Relaxed structures: Zr10FeSb5

In Zr10FeSb5, one Zr atom in 20 (6-fold site) was replaced by Sc, Ti or Hf. All runs used one cell of 32 atoms, in which the atoms and the lattice relaxed.

Zr10FeSb5 (C2), spin-polarized, relaxed in PBEsol:
{"group": "C2", "cell": {"a": 12.328, "b": 11.055, "c": 5.461, "beta": 116.28}, "sites": [["Fe", "2a", 0, 0.001, 0], ["Sb", "2b", 0, 0, 0.5], ["Sb", "4c", 0.1636, 0.6636, 0.9136], ["Sb", "4c", 0.1638, 0.3362, 0.4137], ["Zr", "2a", 0, 0.4999, 0], ["Zr", "2b", 0, 0.4999, 0.5], ["Zr", "4c", 0.0762, 0.7861, 0.3174], ["Zr", "4c", 0.0763, 0.2139, 0.835], ["Zr", "4c", 0.2138, 0.9236, 0.9726], ["Zr", "4c", 0.214, 0.0761, 0.4552]]}

Sc substituting for Zr (6-fold site) in Zr10FeSb5 (C2), 1 in 20, spin-polarized, relaxed in PBEsol:
32
Lattice="5.5265 -5.5272 2.7279 5.5265 5.5272 -2.7279 0 -0.0004 10.9107" pbc="T T T"
Zr 6.376 3.164 -1.412
Zr 8.695 -0.846 1.303
Zr 2.35 0.866 1.303
Sb 3.73 -1.779 1.374
Sb 7.306 1.783 1.368
Zr 4.663 3.16 1.405
Fe 5.526 -5.522 2.731
Sb -0.001 0 2.728
Sc 5.523 0 2.728
Fe 5.526 5.522 2.724
Zr 4.663 -3.16 4.05
Sb 7.306 -1.783 4.088
Sb 3.73 1.779 4.081
Zr 6.371 3.154 4.051
Zr 2.35 -0.866 4.153
Zr 8.695 0.846 4.153
Zr 5.527 0.005 5.517
Sb 3.712 -1.816 6.821
Zr 8.7 -0.861 6.775
Zr 2.362 0.841 6.775
Sb 7.357 1.811 6.829
Zr 6.376 -3.165 6.867
Zr 4.696 3.162 6.867
Sb 0.001 0 8.183
Zr 5.53 0 8.183
Zr 4.696 -3.163 9.5
Sb 7.357 -1.812 9.537
Sb 3.712 1.815 9.545
Zr 2.362 -0.841 9.591
Zr 8.7 0.86 9.591
Zr 5.527 -0.006 10.849
Zr 6.371 -3.155 12.315

Ti substituting for Zr (6-fold site) in Zr10FeSb5 (C2), 1 in 20, spin-polarized, relaxed in PBEsol:
32
Lattice="5.5137 -5.5166 2.7186 5.5137 5.5166 -2.7186 0 -0.0017 10.8709" pbc="T T T"
Zr 6.367 3.156 -1.402
Zr 5.513 -0.002 0.011
Zr 8.667 -0.846 1.307
Zr 2.35 0.868 1.307
Sb 3.733 -1.756 1.418
Sb 7.28 1.762 1.414
Zr 4.654 3.15 1.399
Ti 5.513 0 2.718
Sb 11.025 0 2.718
Zr 4.654 -3.151 4.037
Sb 7.28 -1.763 4.021
Sb 3.733 1.755 4.018
Zr 6.354 3.142 4.037
Zr 2.35 -0.869 4.128
Zr 8.667 0.845 4.129
Zr 5.513 0.002 5.424
Zr 8.675 -0.868 6.737
Zr 2.361 0.842 6.738
Zr 6.367 -3.157 6.837
Sb 3.712 -1.806 6.793
Sb 7.329 1.797 6.798
Zr 4.678 3.149 6.834
Fe 5.517 -5.513 8.153
Sb 0.001 -0.001 8.153
Zr 5.515 -0.001 8.153
Fe 5.517 5.51 8.153
Zr 4.678 -3.151 9.472
Sb 7.329 -1.8 9.508
Sb 3.712 1.803 9.513
Zr 2.361 -0.845 9.569
Zr 8.675 0.865 9.57
Zr 6.354 -3.144 12.27

Hf substituting for Zr (6-fold site) in Zr10FeSb5 (C2), 1 in 20, spin-polarized, relaxed in PBEsol:
32
Lattice="5.523 -5.522 2.7326 5.523 5.522 -2.7326 0 -0.0021 10.926" pbc="T T T"
Zr 6.368 3.163 -1.414
Zr 8.674 -0.84 1.318
Zr 2.363 0.85 1.319
Sb 3.722 -1.791 1.37
Sb 7.316 1.795 1.365
Zr 4.671 3.15 1.41
Fe 5.524 -5.514 2.734
Hf 5.524 -0.001 2.732
Sb 11.042 -0.001 2.732
Fe 5.524 5.513 2.729
Zr 6.363 3.146 4.049
Zr 4.671 -3.151 4.053
Sb 7.316 -1.796 4.098
Zr 2.363 -0.851 4.144
Zr 8.674 0.839 4.145
Sb 3.722 1.79 4.093
Zr 5.522 0 5.502
Sb 3.71 -1.817 6.832
Zr 8.691 -0.851 6.78
Zr 2.363 0.837 6.78
Sb 7.344 1.809 6.837
Zr 6.368 -3.164 6.877
Zr 4.69 3.16 6.876
Sb 0.005 -0.002 8.195
Zr 5.524 -0.002 8.195
Zr 4.69 -3.163 9.513
Sb 7.344 -1.812 9.552
Zr 2.363 -0.84 9.61
Zr 8.691 0.848 9.609
Sb 3.71 1.814 9.557
Zr 5.522 -0.003 10.887
Zr 6.363 -3.15 12.34
